Relaxed surfaces of Sr2Ti2Sb2OF2 (I4/mmm)

Miller indices refer to the conventional cell with roughly a = 4.1 Å, c = 21.0 Å. A slab's termination, or an adsorbate's site, needn't be the most stable one. Unless it was free, the lattice is the bulk crystal's, which may come from another functional.

A (103) slab (8 F, 4 O, 8 Sb, 8 Sr and 8 Ti atoms, net moment 0.3 μB), relaxed in RPBE with the first 18 atoms held:
36
Lattice="4.1945 0 0 2.0973 12.4545 0 0 0 28.9752" pbc="T T F"
Sb 4.195 9.655 11.291
F 4.195 5.712 11.413
Sr 2.097 6.964 12.134
Ti 2.097 11.419 12.305
Sr 4.195 3.417 12.482
F 2.097 4.669 13.203
Sb 2.097 0.728 13.322
O 2.097 10.389 14.094
Ti 4.195 10.401 14.074
Sb 4.195 7.587 14.881
F 4.195 3.645 15.003
Sr 2.097 4.896 15.725
Ti 2.097 9.352 15.896
Sr 4.195 1.349 16.073
F 2.097 2.601 16.793
Sb 4.195 11.115 16.913
O 2.097 8.322 17.685
Ti 4.195 8.333 17.664
Sb 4.195 11.845 7.687
F 4.195 7.758 7.778
Sr 2.097 9.11 8.425
Ti 4.195 0.893 8.853
Sr 4.195 5.565 8.963
Sb 2.097 2.816 9.5
F 2.097 6.745 9.542
O 4.195 0.016 10.559
Ti 4.195 12.428 10.577
Sb 4.195 5.449 18.53
F 4.195 1.607 18.668
Sr 2.097 2.755 19.239
Ti 2.097 7.35 19.468
Sr 2.097 11.709 19.704
F 2.097 0.59 20.414
Sb 4.195 9.123 20.555
Ti 4.195 6.481 21.081
O 2.097 6.327 21.242

A (103) slab with O added as an adsorbate (16 F, 9 O, 16 Sb, 16 Sr and 16 Ti atoms, net moment 1.6 μB), relaxed in RPBE with the first 54 atoms held:
73
Lattice="8.3891 0 0 2.0973 12.4545 0 0 0 28.9752" pbc="T T F"
Sb 4.195 11.845 6.437
Sb 8.389 11.845 6.437
F 4.195 7.758 6.528
F 8.389 7.758 6.528
Sr 2.097 9.11 7.175
Sr 6.292 9.11 7.175
Ti 4.195 0.893 7.603
Ti 8.389 0.893 7.603
Sr 4.195 5.565 7.713
Sr 8.389 5.565 7.713
Sb 2.097 2.816 8.25
Sb 6.292 2.816 8.25
F 2.097 6.745 8.292
F 6.292 6.745 8.292
O 4.195 0.016 9.309
O 8.389 0.016 9.309
Ti 4.195 12.428 9.327
Ti 8.389 12.428 9.327
Sb 4.195 9.655 10.041
Sb 8.389 9.655 10.041
F 4.195 5.712 10.163
F 8.389 5.712 10.163
Sr 2.097 6.964 10.884
Sr 6.292 6.964 10.884
Ti 2.097 11.419 11.055
Ti 6.292 11.419 11.055
Sr 4.195 3.417 11.232
Sr 8.389 3.417 11.232
F 2.097 4.669 11.953
F 6.292 4.669 11.953
Sb 2.097 0.728 12.072
Sb 6.292 0.728 12.072
O 2.097 10.389 12.844
Ti 4.195 10.401 12.824
O 6.292 10.389 12.844
Ti 8.389 10.401 12.824
Sb 4.195 7.587 13.631
Sb 8.389 7.587 13.631
F 4.195 3.645 13.753
F 8.389 3.645 13.753
Sr 2.097 4.896 14.475
Sr 6.292 4.896 14.475
Ti 2.097 9.352 14.646
Ti 6.292 9.352 14.646
Sr 4.195 1.349 14.823
Sr 8.389 1.349 14.823
F 2.097 2.601 15.543
F 6.292 2.601 15.543
Sb 4.195 11.115 15.663
Sb 8.389 11.115 15.663
O 2.097 8.322 16.435
Ti 4.195 8.333 16.414
O 6.292 8.322 16.435
Ti 8.389 8.333 16.414
Sb 8.401 5.521 16.963
Sb 4.184 5.44 17.18
F 8.386 1.491 17.349
F 4.202 1.637 17.55
Sr 1.976 2.701 18.147
Sr 6.426 2.744 18.164
Ti 1.93 7.302 18.158
Ti 6.459 7.282 18.223
Sr 2.08 11.622 18.49
Sr 6.316 11.706 18.481
F 2.082 0.419 19.159
F 6.316 0.479 19.166
Sb 4.19 8.931 19.347
Sb 8.377 9.03 19.303
O 8.43 3.671 19.666
Ti 8.394 5.427 19.708
O 6.589 5.997 19.75
Ti 3.868 6.302 19.684
O 1.991 6.021 19.849

A (103) slab with CO added as an adsorbate (1 C, 16 F, 9 O, 16 Sb, 16 Sr and 16 Ti atoms, net moment 0.6 μB), relaxed in RPBE with the first 54 atoms held:
74
Lattice="8.3891 0 0 2.0973 12.4545 0 0 0 28.9752" pbc="T T F"
O 2.097 6.327 6.483
O 6.292 6.327 6.483
Ti 4.195 6.481 6.644
Ti 8.389 6.481 6.644
Sb 4.195 9.123 7.17
Sb 8.389 9.123 7.17
F 2.097 0.59 7.312
F 6.292 0.59 7.312
Sr 2.097 11.709 8.022
Sr 6.292 11.709 8.022
Ti 2.097 7.35 8.257
Ti 6.292 7.35 8.257
Sr 2.097 2.755 8.486
Sr 6.292 2.755 8.486
F 4.195 1.607 9.057
F 8.389 1.607 9.057
Sb 4.195 5.449 9.195
Sb 8.389 5.449 9.195
O 2.097 8.322 10.041
O 6.292 8.322 10.041
Ti 4.195 8.333 10.061
Ti 8.389 8.333 10.061
Sb 4.195 11.115 10.813
Sb 8.389 11.115 10.813
F 2.097 2.601 10.932
F 6.292 2.601 10.932
Sr 4.195 1.349 11.652
Sr 8.389 1.349 11.652
Ti 2.097 9.352 11.829
Ti 6.292 9.352 11.829
Sr 2.097 4.896 12
Sr 6.292 4.896 12
F 4.195 3.645 12.722
F 8.389 3.645 12.722
Sb 4.195 7.587 12.844
Sb 8.389 7.587 12.844
O 2.097 10.389 13.631
O 6.292 10.389 13.631
Ti 4.195 10.401 13.652
Ti 8.389 10.401 13.652
Sb 2.097 0.728 14.403
Sb 6.292 0.728 14.403
F 2.097 4.669 14.523
F 6.292 4.669 14.523
Sr 4.195 3.417 15.243
Sr 8.389 3.417 15.243
Ti 2.097 11.419 15.42
Ti 6.292 11.419 15.42
Sr 2.097 6.964 15.591
Sr 6.292 6.964 15.591
F 4.195 5.712 16.312
F 8.389 5.712 16.312
Sb 4.195 9.655 16.435
Sb 8.389 9.655 16.435
O 0.003 0.019 17.148
O 4.187 0.021 17.159
Ti 6.33 0.002 17.183
Ti 4.151 12.438 17.152
Sb 2.109 2.844 18.211
F 2.093 6.75 18.189
F 6.294 6.744 18.188
Sb 6.275 2.798 18.253
Ti 4.136 0.902 18.845
Sr 4.194 5.576 18.772
Sr 8.387 5.568 18.77
Ti 8.441 0.951 18.965
Sr 2.091 9.132 19.292
Sr 6.292 9.109 19.297
F 4.198 7.782 19.936
F 8.384 7.786 19.937
Sb 8.368 11.908 20.034
Sb 4.209 11.838 20.061
C 8.337 1.924 20.845
O 8.286 2.48 21.866

A (103) slab with CO added as an adsorbate (1 C, 16 F, 9 O, 16 Sb, 16 Sr and 16 Ti atoms, net moment 0.2 μB), relaxed in RPBE with the first 54 atoms held:
74
Lattice="8.3891 0 0 2.0973 12.4545 0 0 0 28.9752" pbc="T T F"
Sb 4.195 11.845 6.437
Sb 8.389 11.845 6.437
F 4.195 7.758 6.528
F 8.389 7.758 6.528
Sr 2.097 9.11 7.175
Sr 6.292 9.11 7.175
Ti 4.195 0.893 7.603
Ti 8.389 0.893 7.603
Sr 4.195 5.565 7.713
Sr 8.389 5.565 7.713
Sb 2.097 2.816 8.25
Sb 6.292 2.816 8.25
F 2.097 6.745 8.292
F 6.292 6.745 8.292
O 4.195 0.016 9.309
O 8.389 0.016 9.309
Ti 4.195 12.428 9.327
Ti 8.389 12.428 9.327
Sb 4.195 9.655 10.041
Sb 8.389 9.655 10.041
F 4.195 5.712 10.163
F 8.389 5.712 10.163
Sr 2.097 6.964 10.884
Sr 6.292 6.964 10.884
Ti 2.097 11.419 11.055
Ti 6.292 11.419 11.055
Sr 4.195 3.417 11.232
Sr 8.389 3.417 11.232
F 2.097 4.669 11.953
F 6.292 4.669 11.953
Sb 2.097 0.728 12.072
Sb 6.292 0.728 12.072
O 2.097 10.389 12.844
Ti 4.195 10.401 12.824
O 6.292 10.389 12.844
Ti 8.389 10.401 12.824
Sb 4.195 7.587 13.631
Sb 8.389 7.587 13.631
F 4.195 3.645 13.753
F 8.389 3.645 13.753
Sr 2.097 4.896 14.475
Sr 6.292 4.896 14.475
Ti 2.097 9.352 14.646
Ti 6.292 9.352 14.646
Sr 4.195 1.349 14.823
Sr 8.389 1.349 14.823
F 2.097 2.601 15.543
F 6.292 2.601 15.543
Sb 4.195 11.115 15.663
Sb 8.389 11.115 15.663
O 2.097 8.322 16.435
Ti 4.195 8.333 16.414
O 6.292 8.322 16.435
Ti 8.389 8.333 16.414
Sb 8.39 5.468 17.141
Sb 4.176 5.461 17.179
F 4.192 1.518 17.351
F 8.396 1.655 17.499
Sr 2.183 2.734 18.114
Sr 6.216 2.704 18.119
Ti 2.248 7.313 18.171
Ti 6.142 7.314 18.199
Sr 2.121 11.677 18.463
Sr 6.27 11.674 18.534
F 6.319 0.419 19.095
F 2.081 0.467 19.128
Sb 8.393 9.058 19.258
Sb 4.169 8.976 19.388
Ti 8.336 6.434 19.645
O 1.948 6.174 19.897
O 6.441 6.211 19.856
Ti 3.92 5.916 19.963
O 4.352 2.769 20.188
C 4.128 3.978 20.2

A (103) slab (16 F, 8 O, 16 Sb, 16 Sr and 16 Ti atoms, net moment 0.4 μB), relaxed in RPBE with the first 54 atoms held:
72
Lattice="8.3891 0 0 2.0973 12.4545 0 0 0 28.9752" pbc="T T F"
Sb 4.195 11.845 6.437
Sb 8.389 11.845 6.437
F 4.195 7.758 6.528
F 8.389 7.758 6.528
Sr 2.097 9.11 7.175
Sr 6.292 9.11 7.175
Ti 4.195 0.893 7.603
Ti 8.389 0.893 7.603
Sr 4.195 5.565 7.713
Sr 8.389 5.565 7.713
Sb 2.097 2.816 8.25
Sb 6.292 2.816 8.25
F 2.097 6.745 8.292
F 6.292 6.745 8.292
O 4.195 0.016 9.309
O 8.389 0.016 9.309
Ti 4.195 12.428 9.327
Ti 8.389 12.428 9.327
Sb 4.195 9.655 10.041
Sb 8.389 9.655 10.041
F 4.195 5.712 10.163
F 8.389 5.712 10.163
Sr 2.097 6.964 10.884
Sr 6.292 6.964 10.884
Ti 2.097 11.419 11.055
Ti 6.292 11.419 11.055
Sr 4.195 3.417 11.232
Sr 8.389 3.417 11.232
F 2.097 4.669 11.953
F 6.292 4.669 11.953
Sb 2.097 0.728 12.072
Sb 6.292 0.728 12.072
O 2.097 10.389 12.844
Ti 4.195 10.401 12.824
O 6.292 10.389 12.844
Ti 8.389 10.401 12.824
Sb 4.195 7.587 13.631
Sb 8.389 7.587 13.631
F 4.195 3.645 13.753
F 8.389 3.645 13.753
Sr 2.097 4.896 14.475
Sr 6.292 4.896 14.475
Ti 2.097 9.352 14.646
Ti 6.292 9.352 14.646
Sr 4.195 1.349 14.823
Sr 8.389 1.349 14.823
F 2.097 2.601 15.543
F 6.292 2.601 15.543
Sb 4.195 11.115 15.663
Sb 8.389 11.115 15.663
O 2.097 8.322 16.435
Ti 4.195 8.333 16.414
O 6.292 8.322 16.435
Ti 8.389 8.333 16.414
Sb 4.197 5.449 17.278
Sb 8.389 5.45 17.273
F 4.195 1.612 17.419
F 8.39 1.613 17.42
Sr 2.099 2.755 17.988
Sr 6.293 2.753 17.987
Ti 2.1 7.352 18.213
Ti 6.283 7.355 18.21
Sr 2.098 11.707 18.449
Sr 6.291 11.706 18.449
F 2.1 0.584 19.158
F 6.292 0.585 19.158
Sb 4.193 9.124 19.312
Sb 8.386 9.127 19.308
Ti 4.144 6.478 19.829
Ti 8.331 6.489 19.813
O 2.119 6.329 19.988
O 6.313 6.327 19.99

A (103) slab with C added as an adsorbate (1 C, 16 F, 8 O, 16 Sb, 16 Sr and 16 Ti atoms, net moment 2.1 μB), relaxed in RPBE with the first 54 atoms held:
73
Lattice="8.3891 0 0 2.0973 12.4545 0 0 0 28.9752" pbc="T T F"
O 2.097 6.327 6.483
O 6.292 6.327 6.483
Ti 4.195 6.481 6.644
Ti 8.389 6.481 6.644
Sb 4.195 9.123 7.17
Sb 8.389 9.123 7.17
F 2.097 0.59 7.312
F 6.292 0.59 7.312
Sr 2.097 11.709 8.022
Sr 6.292 11.709 8.022
Ti 2.097 7.35 8.257
Ti 6.292 7.35 8.257
Sr 2.097 2.755 8.486
Sr 6.292 2.755 8.486
F 4.195 1.607 9.057
F 8.389 1.607 9.057
Sb 4.195 5.449 9.195
Sb 8.389 5.449 9.195
O 2.097 8.322 10.041
O 6.292 8.322 10.041
Ti 4.195 8.333 10.061
Ti 8.389 8.333 10.061
Sb 4.195 11.115 10.813
Sb 8.389 11.115 10.813
F 2.097 2.601 10.932
F 6.292 2.601 10.932
Sr 4.195 1.349 11.652
Sr 8.389 1.349 11.652
Ti 2.097 9.352 11.829
Ti 6.292 9.352 11.829
Sr 2.097 4.896 12
Sr 6.292 4.896 12
F 4.195 3.645 12.722
F 8.389 3.645 12.722
Sb 4.195 7.587 12.844
Sb 8.389 7.587 12.844
O 2.097 10.389 13.631
O 6.292 10.389 13.631
Ti 4.195 10.401 13.652
Ti 8.389 10.401 13.652
Sb 2.097 0.728 14.403
Sb 6.292 0.728 14.403
F 2.097 4.669 14.523
F 6.292 4.669 14.523
Sr 4.195 3.417 15.243
Sr 8.389 3.417 15.243
Ti 2.097 11.419 15.42
Ti 6.292 11.419 15.42
Sr 2.097 6.964 15.591
Sr 6.292 6.964 15.591
F 4.195 5.712 16.312
F 8.389 5.712 16.312
Sb 4.195 9.655 16.435
Sb 8.389 9.655 16.435
O 0.024 0.026 17.176
O 4.173 0.022 17.178
Ti 6.293 0.012 17.207
Ti 4.195 12.437 17.21
Sb 6.29 2.839 18.19
F 2.097 6.785 18.18
F 6.288 6.838 18.18
Sb 2.104 3.113 18.373
Sr 4.225 5.718 18.797
Sr 8.352 5.688 18.79
Ti 4.18 0.957 18.858
Ti 8.406 0.961 18.856
C 2.099 1.027 18.998
Sr 2.07 9.22 19.259
Sr 6.314 9.255 19.257
F 4.198 7.917 19.944
F 8.381 7.853 19.938
Sb 8.395 11.868 20.032
Sb 4.191 11.923 20.505
